Relaxed point defects in AgCa2LaF8 (I4/mmm)

Each is one defect in a periodic cell, named by the atoms that it adds and removes. Nearby atoms may have rearranged, and its site needn't be the most stable one. Unless it was free, the lattice is the bulk crystal's, which may come from another functional.

Sr in place of one La atom (Ag5Ca10F40La4Sr, charge +1), loosely relaxed in r2SCAN:
60
Lattice="8.3529 2.7843 -5.6569 -2.7843 8.3529 -5.6569 8.3529 2.7843 5.6569" pbc="T T T"
Ca 5.582 8.345 -8.457
Ca 8.348 11.157 -8.461
F 4.21 6.864 -7.155
F 6.884 6.866 -7.131
F 4.13 9.695 -7.117
F 6.999 9.714 -7.126
F 9.832 9.793 -7.15
F 9.837 12.466 -7.135
La 5.537 5.513 -5.656
Ag 2.812 8.402 -5.653
Ag 8.291 8.397 -5.655
Sr 5.562 11.133 -5.66
La 11.189 11.117 -5.653
F 4.122 4.116 -4.232
F 6.876 4.154 -4.175
F 9.687 4.214 -4.202
F 4.21 6.862 -4.155
F 6.886 6.868 -4.185
F -1.345 6.974 -4.176
F 1.414 7.021 -4.219
F 9.672 6.985 -4.222
F 4.118 9.682 -4.197
F 7.002 9.703 -4.202
F 12.575 9.71 -4.223
F 9.832 9.792 -4.153
F 9.823 12.467 -4.185
F 12.53 12.463 -4.167
Ca 5.589 8.345 -2.854
Ca 8.349 11.166 -2.853
Ca 5.545 2.757 -2.799
Ca 2.77 5.573 -2.826
Ca 8.31 5.575 -2.808
Ca 11.124 8.354 -2.827
F 1.364 1.464 -1.494
F 4.07 1.458 -1.474
F 4.06 4.134 -1.499
F 6.903 4.205 -1.468
F 9.769 4.229 -1.478
F 15.236 6.944 -1.483
F 7.011 7.051 -1.473
F 9.684 7.065 -1.502
F 4.206 9.703 -1.464
F 7.023 9.764 -1.49
F 1.306 4.227 -1.42
F 4.226 6.939 -1.432
F 12.482 6.9 -1.432
F 9.785 9.822 -1.413
La 2.706 2.801 -0.006
Ag 5.601 5.525 -0.001
Ag 11.078 5.521 -0.003
Ag 16.696 5.566 -0.004
La 8.361 8.419 -0.001
F 4.056 1.454 1.475
F 4.064 4.13 1.498
F 6.902 4.199 1.464
F 9.762 4.221 1.457
F 7.008 7.052 1.471
F 9.682 7.058 1.506
Ca 5.546 2.759 2.797
Ca 8.311 5.575 2.802

Sr in place of one La atom (Ag12Ca24F96La11Sr, charge -1), relaxed in r2SCAN:
144
Lattice="-8.3529 -8.3529 -5.6569 8.3529 -8.3529 -5.6569 5.5686 -5.5686 11.3137" pbc="T T T"
F 1.433 -15.278 -9.863
Ca 0.001 -13.957 -8.459
F 1.388 -15.322 -7.2
F -4.212 -12.489 -7.132
F -1.341 -12.461 -7.143
F 1.348 -12.46 -7.146
F 4.216 -12.493 -7.145
Ag -2.735 -13.968 -5.653
Ag 2.738 -13.968 -5.655
La 0.003 -11.132 -5.653
La 5.564 -11.143 -5.652
Ag -2.791 -8.351 -5.649
F 4.24 -18.05 -4.172
F 4.245 -15.36 -4.165
F -1.341 -12.459 -4.163
F 1.349 -12.459 -4.164
F 4.214 -12.494 -4.17
F 6.912 -12.487 -4.168
F -4.221 -9.792 -4.166
F -1.347 -9.774 -4.167
F 1.352 -9.771 -4.168
F 4.222 -9.797 -4.167
F 6.919 -9.79 -4.207
F -4.223 -6.915 -4.167
F -1.348 -6.914 -4.168
F 1.35 -6.916 -4.167
F 4.226 -6.919 -4.163
F 6.923 -6.923 -4.204
F -1.382 -15.322 -4.112
F 1.383 -15.32 -4.112
Ca 2.75 -16.704 -2.853
Ca 0 -13.952 -2.848
Ca 5.568 -13.923 -2.828
Ca -2.783 -11.136 -2.828
Ca 2.785 -11.137 -2.828
Ca 8.353 -11.107 -2.807
Ca -5.601 -8.356 -2.806
Ca 5.603 -8.355 -2.803
Ca 0.001 -8.348 -2.829
Ca -2.788 -5.572 -2.827
Ca 2.793 -5.575 -2.819
F 4.128 -18.141 -1.494
F 4.131 -15.264 -1.488
F 7.001 -15.289 -1.488
F -1.442 -12.571 -1.49
F 1.441 -12.572 -1.489
F 4.139 -12.566 -1.485
F 7.005 -12.601 -1.492
F -4.108 -9.697 -1.493
F -1.424 -9.695 -1.49
F 1.424 -9.7 -1.491
F 4.109 -9.7 -1.491
F 6.971 -9.74 -1.542
F 9.735 -9.736 -1.544
F -4.11 -7.004 -1.493
F -1.426 -6.999 -1.491
F 1.427 -7.004 -1.488
F 4.112 -7.009 -1.486
F 6.971 -6.971 -1.54
F -1.438 -4.136 -1.491
F 1.439 -4.135 -1.485
F 1.433 -15.269 -1.447
Ag 0.003 -16.704 0.021
Ag 5.559 -16.717 0.002
La 2.788 -13.916 -0.002
La 8.35 -13.927 -0.002
Ag -0.002 -11.145 -0.009
Ag 5.615 -11.093 -0.001
Ag 11.087 -11.092 -0.005
La -2.783 -8.351 -0.003
La 2.783 -8.355 0.002
Sr 8.353 -8.353 0
Ag 0.001 -5.56 0.008
La 2.789 -2.79 0.008
F 1.433 -1.436 1.449
F 7.008 -18.151 1.492
F 4.133 -18.146 1.496
F 1.447 -15.264 1.504
F 4.137 -15.267 1.492
F 7.002 -15.287 1.49
F 9.699 -15.285 1.486
F -1.44 -12.57 1.485
F 1.437 -12.57 1.49
F 4.137 -12.567 1.489
F 7.006 -12.6 1.49
F 9.694 -12.598 1.486
F -1.428 -9.702 1.487
F 1.424 -9.706 1.488
F 4.109 -9.702 1.492
F 6.966 -9.735 1.541
F 9.735 -9.735 1.539
F -1.424 -7.005 1.49
F 1.424 -7.009 1.489
F 4.108 -7.01 1.493
F 1.441 -4.135 1.491
F 4.14 -4.14 1.487
Ca 2.793 -16.709 2.837
Ca 8.349 -16.713 2.832
Ca 0.002 -13.921 2.826
Ca 5.573 -13.915 2.826
Ca 11.13 -13.918 2.821
Ca -2.793 -11.132 2.819
Ca 2.788 -11.134 2.826
Ca 8.352 -11.101 2.802
Ca -0.001 -8.357 2.828
Ca 5.601 -8.35 2.805
Ca 2.783 -5.57 2.828
F 1.35 -15.357 4.173
F 9.786 -15.361 4.165
F 4.223 -15.341 4.171
F 6.921 -15.342 4.169
F -1.344 -12.481 4.151
F 1.35 -12.483 4.167
F 4.219 -12.483 4.169
F 6.914 -12.477 4.166
F 9.79 -12.482 4.161
F 12.481 -12.481 4.151
F -1.35 -9.792 4.167
F 1.347 -9.792 4.165
F 4.222 -9.791 4.167
F 6.92 -9.78 4.207
F 9.783 -9.782 4.206
F 1.347 -6.933 4.167
F 4.22 -6.914 4.165
F 6.919 -6.918 4.21
F 1.342 -4.248 4.165
F 4.213 -4.214 4.169
Ag 2.79 -8.355 5.65
La 5.562 -5.563 5.649
Ag 8.365 -13.912 5.656
La -0.005 -11.143 5.66
La 5.574 -11.132 5.653
La 11.137 -11.137 5.657
F 1.35 -9.79 7.144
F 4.218 -9.79 7.145
F 4.219 -6.918 7.143
F 4.211 -4.217 7.133
F 6.912 -9.795 7.163
F 9.794 -9.794 7.163
F 6.91 -6.911 7.154
Ca 5.566 -8.354 8.488
F 4.122 -7.012 9.813
F 7.012 -7.011 9.817
Ag 5.565 -5.572 11.295
